Relaxed structures: P63mc ZnO(11-20) on C2/m As2Te3(001)

3 cells of ZnO(11-20) on 3 of As2Te3(001), with [1-10-1] along [1-10]; the film is strained by +2.1% and −0.9% in the plane and −0.5% along its normal. The learned potential PET-MAD placed the film on the substrate, for up to three pairs of terminations. DFT then relaxed up to 6 Å on each side of the interface, with the rest of the substrate held and the rest of the film rigid, and the same atoms of each slab alone.

The interface (36 As, 84 O, 54 Te and 84 Zn atoms), relaxed in r2SCAN+rVV10:
258
Lattice="2.0108 7.3267 0 -12.0649 0 0 0 0 64.8" pbc="T T F"
As -10.04 6.978 6.783
As -6.018 6.978 6.783
As -1.996 6.978 6.783
Te -8.04 2.103 7.63
Te -4.019 2.103 7.63
Te 0.003 2.103 7.63
Te -8.029 5.908 8.22
Te -4.007 5.908 8.22
Te 0.014 5.908 8.22
As -10.057 1.299 9.599
As -6.036 1.299 9.599
As -2.014 1.299 9.599
Te -10.053 3.805 10.696
Te -6.032 3.805 10.696
Te -2.01 3.805 10.696
Te -8.045 0.297 11.352
Te -4.023 0.297 11.352
Te -0.002 0.297 11.352
As -8.043 2.824 12.448
As -4.022 2.824 12.448
As 0 2.824 12.448
Te -8.043 5.442 13.908
Te -4.022 5.442 13.908
Te 0 5.442 13.908
Te -10.054 1.92 14.379
Te -6.032 1.92 14.379
Te -2.011 1.92 14.379
As -10.054 4.353 15.406
As -6.032 4.353 15.406
As -2.011 4.353 15.406
As -8.043 0.545 16.66
As -4.022 0.545 16.66
As 0 0.545 16.66
Te -8.043 2.978 17.686
Te -4.022 2.978 17.686
Te 0 2.978 17.686
Te -8.043 6.782 18.157
Te -4.022 6.782 18.157
Te 0 6.782 18.157
As -10.054 2.074 19.617
As -6.032 2.074 19.617
As -2.011 2.074 19.617
Te -10.054 4.606 20.703
Te -6.032 4.606 20.703
Te -2.011 4.606 20.703
Te -8.043 1.101 21.352
Te -4.022 1.101 21.352
Te 0 1.101 21.352
As -8.043 3.634 22.438
As -4.022 3.634 22.438
As 0 3.634 22.438
Te -8.043 6.252 23.897
Te -4.022 6.252 23.897
Te 0 6.252 23.897
Te -10.054 2.729 24.369
Te -6.032 2.729 24.369
Te -2.011 2.729 24.369
As -10.054 5.162 25.395
As -6.032 5.162 25.395
As -2.011 5.162 25.395
As -8.043 1.354 26.649
As -4.022 1.354 26.649
As 0 1.354 26.649
Te -8.043 3.788 27.675
Te -4.022 3.788 27.675
Te 0 3.788 27.675
Te -10.054 0.265 28.147
Te -6.032 0.265 28.147
Te -2.011 0.265 28.147
As -10.054 2.883 29.607
As -6.032 2.883 29.607
As -2.011 2.883 29.607
Te -6.02 5.391 30.724
Te -2.054 5.338 30.808
Te -10.042 5.422 30.759
Te -4.038 1.783 31.257
Te -8.019 1.954 31.297
Te 0.041 1.882 31.374
As -8.027 4.571 32.42
As -4.037 4.174 32.532
As -0.094 4.353 32.467
Te -7.712 7.157 33.783
Te -4.082 6.878 33.85
Te -0.288 7.107 33.89
Te -2.015 3.348 34.276
Te -6.103 3.324 34.5
Te -10.063 3.845 34.699
As -6.05 5.832 35.316
As -2.094 5.804 35.264
As 1.725 6.362 35.52
Zn -5.401 2.543 37.091
O -5.253 0.632 37.173
O -8.511 1.06 37.207
O -3.756 3.508 37.208
Zn -9.477 4.326 37.211
O 0.921 5.849 37.157
O -0.528 3.044 37.251
Zn -0.79 4.907 37.335
O -7.95 5.457 37.252
Zn -4.978 7.236 37.289
Zn -10.055 0.022 37.351
Zn -2.28 2.371 37.371
Zn -4.206 0.137 38.703
O -2.412 0.996 38.742
O -6.502 3.045 38.707
O -11.249 0.576 38.782
Zn -8.247 2.138 38.779
Zn 0.524 2.518 38.768
O -9.78 3.401 38.838
Zn -3.637 4.639 38.756
Zn -6.812 4.979 38.755
O -1.848 5.525 38.825
O -5.096 5.943 38.783
Zn 1.073 7.045 38.777
Zn -5.489 2.562 40.335
Zn -10.175 0.099 40.391
O -5.182 0.619 40.376
O -8.428 1.013 40.399
Zn -2.276 2.142 40.377
O -0.509 3.033 40.393
O -3.73 3.467 40.371
Zn -9.619 4.602 40.392
Zn -0.814 4.976 40.409
O -7.858 5.482 40.381
O 0.949 5.886 40.357
Zn -4.929 7.05 40.403
Zn -4.159 0.114 41.968
O -11.224 0.596 41.978
O -2.391 1.005 41.975
Zn -8.281 2.158 41.985
Zn 0.54 2.543 41.979
O -6.514 3.045 41.963
O -9.768 3.452 41.984
Zn -3.597 4.585 41.976
Zn -6.826 4.988 41.979
O -1.841 5.496 41.995
O -5.07 5.892 41.985
Zn 1.091 7.024 41.971
Zn -10.19 0.106 43.581
O -5.181 0.604 43.581
O -8.422 1.011 43.581
Zn -2.259 2.142 43.581
Zn -5.498 2.548 43.581
O -0.489 3.046 43.581
O -3.73 3.454 43.581
Zn -9.632 4.584 43.581
Zn -0.806 4.99 43.581
O -7.862 5.488 43.581
O 0.962 5.896 43.581
Zn -4.94 7.026 43.581
Zn -4.157 0.106 45.189
O -11.214 0.604 45.189
O -2.389 1.011 45.189
Zn -8.291 2.142 45.189
Zn 0.535 2.548 45.189
O -6.522 3.046 45.189
O -9.762 3.454 45.189
Zn -3.599 4.584 45.189
Zn -6.838 4.99 45.189
O -1.83 5.488 45.189
O -5.07 5.896 45.189
Zn 1.093 7.026 45.189
Zn -10.19 0.106 46.797
O -5.181 0.604 46.797
O -8.422 1.011 46.797
Zn -2.259 2.142 46.797
Zn -5.498 2.548 46.797
O -0.489 3.046 46.797
O -3.73 3.454 46.797
Zn -9.632 4.584 46.797
Zn -0.806 4.99 46.797
O -7.862 5.488 46.797
O 0.962 5.896 46.797
Zn -4.94 7.026 46.797
Zn -4.157 0.106 48.405
O -11.214 0.604 48.405
O -2.389 1.011 48.405
Zn -8.291 2.142 48.406
Zn 0.535 2.548 48.405
O -6.522 3.046 48.405
O -9.762 3.454 48.405
Zn -3.599 4.584 48.406
Zn -6.838 4.99 48.405
O -1.83 5.488 48.405
O -5.07 5.896 48.405
Zn 1.093 7.026 48.406
Zn -10.19 0.106 50.014
O -5.181 0.604 50.013
O -8.422 1.011 50.014
Zn -2.259 2.142 50.014
Zn -5.498 2.548 50.014
O -0.489 3.046 50.013
O -3.73 3.454 50.014
Zn -9.632 4.584 50.014
Zn -0.806 4.99 50.014
O -7.862 5.488 50.013
O 0.962 5.896 50.014
Zn -4.94 7.026 50.014
Zn -4.157 0.106 51.622
O -11.214 0.604 51.622
O -2.389 1.011 51.622
Zn -8.291 2.142 51.622
Zn 0.535 2.548 51.622
O -6.522 3.046 51.622
O -9.762 3.454 51.622
Zn -3.599 4.584 51.622
Zn -6.838 4.99 51.622
O -1.83 5.488 51.622
O -5.07 5.896 51.622
Zn 1.093 7.026 51.622
Zn -10.19 0.106 53.23
O -5.181 0.604 53.23
O -8.422 1.011 53.23
Zn -2.259 2.142 53.23
Zn -5.498 2.548 53.23
O -0.489 3.046 53.23
O -3.73 3.454 53.23
Zn -9.632 4.584 53.23
Zn -0.806 4.99 53.23
O -7.862 5.488 53.23
O 0.962 5.896 53.23
Zn -4.94 7.026 53.23
Zn -4.135 0.098 54.808
O -11.201 0.596 54.841
O -2.388 1.032 54.844
Zn -8.288 2.163 54.809
Zn 0.557 2.54 54.808
O -6.509 3.038 54.841
O -9.761 3.474 54.844
Zn -3.596 4.606 54.809
Zn -6.816 4.983 54.808
O -1.817 5.481 54.841
O -5.069 5.917 54.844
Zn 1.096 7.048 54.809
O -5.169 0.582 56.434
O -8.441 1.032 56.433
O -0.477 3.024 56.434
O -3.749 3.474 56.433
O -7.851 5.466 56.434
O 0.943 5.916 56.433
Zn -10.168 0.071 56.486
Zn -2.271 2.19 56.483
Zn -5.476 2.513 56.486
Zn -9.644 4.632 56.483
Zn -0.784 4.955 56.486
Zn -4.952 7.074 56.483
Zn -11.283 2.421 57.787
Zn -8.272 2.413 57.794
Zn -6.591 4.863 57.787
Zn -3.58 4.856 57.794
Zn -1.899 7.306 57.787
Zn 1.112 7.298 57.794
O -11.222 0.567 58.032
O -2.409 1.043 58.037
O -6.53 3.009 58.032
O -9.783 3.485 58.037
O -1.838 5.451 58.032
O -5.091 5.927 58.037

The strained slab of P63mc ZnO(11-20) alone (84 O and 84 Zn atoms), relaxed in r2SCAN+rVV10:
168
Lattice="2.0108 7.3267 0 -12.0649 0 0 0 0 34.56" pbc="T T F"
O -8.461 1.028 6.848
O -3.77 3.469 6.848
O 0.922 5.913 6.847
O -5.21 0.553 6.853
O -0.517 2.994 6.852
O -7.891 5.437 6.853
Zn -5.27 2.406 7.1
Zn -2.259 2.397 7.092
Zn -9.633 4.84 7.091
Zn -0.577 4.848 7.1
Zn -7.95 7.291 7.1
Zn -4.94 7.281 7.092
Zn -4.155 0.057 8.398
Zn -8.323 2.174 8.402
Zn 0.537 2.499 8.398
Zn -3.631 4.616 8.402
Zn -6.836 4.941 8.398
Zn 1.061 7.058 8.402
O -11.222 0.567 8.453
O -2.427 1.016 8.454
O -6.53 3.009 8.452
O -9.799 3.457 8.453
O -1.838 5.452 8.452
O -5.108 5.9 8.453
O -5.189 0.582 10.042
O -8.439 1.016 10.04
O -0.496 3.024 10.042
O -3.747 3.458 10.04
O -7.87 5.466 10.042
O 0.946 5.901 10.04
Zn -10.187 0.084 10.079
Zn -2.275 2.147 10.078
Zn -5.494 2.526 10.079
Zn -9.648 4.589 10.077
Zn -0.802 4.968 10.079
Zn -4.956 7.032 10.078
Zn -4.17 0.091 11.649
Zn 0.521 2.533 11.649
Zn -6.851 4.976 11.649
O -11.233 0.591 11.659
O -2.407 0.995 11.659
Zn -8.306 2.131 11.651
O -6.541 3.033 11.659
O -9.78 3.438 11.659
Zn -3.614 4.573 11.651
O -1.849 5.476 11.659
O -5.088 5.88 11.659
Zn 1.078 7.016 11.651
Zn -10.203 0.093 13.257
O -5.195 0.591 13.256
O -8.435 0.999 13.257
Zn -2.272 2.129 13.257
Zn -5.511 2.535 13.257
O -0.503 3.033 13.256
O -3.743 3.441 13.257
Zn -9.645 4.571 13.257
Zn -0.819 4.978 13.257
O -7.876 5.475 13.256
O 0.949 5.883 13.257
Zn -4.953 7.014 13.257
Zn -4.171 0.093 14.865
O -11.227 0.591 14.865
O -2.403 0.999 14.865
Zn -8.304 2.129 14.865
Zn 0.521 2.535 14.865
O -6.535 3.033 14.865
O -9.776 3.441 14.865
Zn -3.612 4.571 14.865
Zn -6.852 4.978 14.865
O -1.843 5.475 14.865
O -5.084 5.883 14.865
Zn 1.079 7.014 14.865
Zn -10.203 0.093 16.473
O -5.195 0.591 16.473
O -8.435 0.999 16.473
Zn -2.272 2.129 16.473
Zn -5.511 2.535 16.473
O -0.503 3.033 16.473
O -3.743 3.441 16.473
Zn -9.645 4.571 16.473
Zn -0.819 4.978 16.473
O -7.876 5.475 16.473
O 0.949 5.883 16.473
Zn -4.953 7.014 16.473
Zn -4.171 0.093 18.081
O -11.227 0.591 18.081
O -2.403 0.999 18.081
Zn -8.304 2.129 18.081
Zn 0.521 2.535 18.081
O -6.535 3.033 18.081
O -9.776 3.441 18.081
Zn -3.612 4.571 18.081
Zn -6.852 4.978 18.081
O -1.843 5.475 18.081
O -5.084 5.883 18.081
Zn 1.079 7.014 18.081
Zn -10.203 0.093 19.689
O -5.195 0.591 19.689
O -8.435 0.999 19.689
Zn -2.272 2.129 19.69
Zn -5.511 2.535 19.689
O -0.503 3.033 19.689
O -3.743 3.441 19.689
Zn -9.645 4.571 19.69
Zn -0.819 4.978 19.689
O -7.876 5.475 19.689
O 0.949 5.883 19.689
Zn -4.953 7.014 19.69
Zn -4.171 0.093 21.297
O -11.227 0.591 21.297
O -2.403 0.999 21.297
Zn -8.304 2.129 21.298
Zn 0.521 2.535 21.297
O -6.535 3.033 21.297
O -9.776 3.441 21.297
Zn -3.612 4.571 21.298
Zn -6.852 4.978 21.297
O -1.843 5.475 21.297
O -5.084 5.883 21.297
Zn 1.079 7.014 21.298
Zn -10.203 0.093 22.906
O -5.195 0.591 22.906
O -8.435 0.999 22.906
Zn -2.272 2.129 22.906
Zn -5.511 2.535 22.906
O -0.503 3.033 22.906
O -3.743 3.441 22.906
Zn -9.645 4.571 22.906
Zn -0.819 4.978 22.906
O -7.876 5.475 22.906
O 0.949 5.883 22.906
Zn -4.953 7.014 22.906
Zn -4.148 0.085 24.484
O -11.214 0.583 24.517
O -2.401 1.019 24.52
Zn -8.301 2.151 24.485
Zn 0.544 2.528 24.484
O -6.522 3.025 24.517
O -9.774 3.462 24.52
Zn -3.609 4.593 24.485
Zn -6.829 4.97 24.484
O -1.83 5.468 24.517
O -5.082 5.904 24.52
Zn 1.083 7.035 24.485
O -5.183 0.569 26.11
O -8.454 1.019 26.109
O -0.491 3.011 26.11
O -3.762 3.461 26.109
O -7.864 5.453 26.11
O 0.93 5.904 26.109
Zn -10.181 0.058 26.161
Zn -2.285 2.177 26.159
Zn -5.489 2.5 26.161
Zn -9.658 4.619 26.159
Zn -0.797 4.943 26.161
Zn -4.966 7.062 26.159
Zn -11.296 2.408 27.462
Zn -8.285 2.4 27.469
Zn -3.594 4.843 27.469
Zn -6.604 4.85 27.462
Zn -1.912 7.293 27.462
Zn 1.098 7.285 27.469
O -11.235 0.554 27.708
O -2.423 1.03 27.713
O -6.543 2.996 27.708
O -9.796 3.472 27.713
O -1.851 5.439 27.708
O -5.104 5.914 27.713
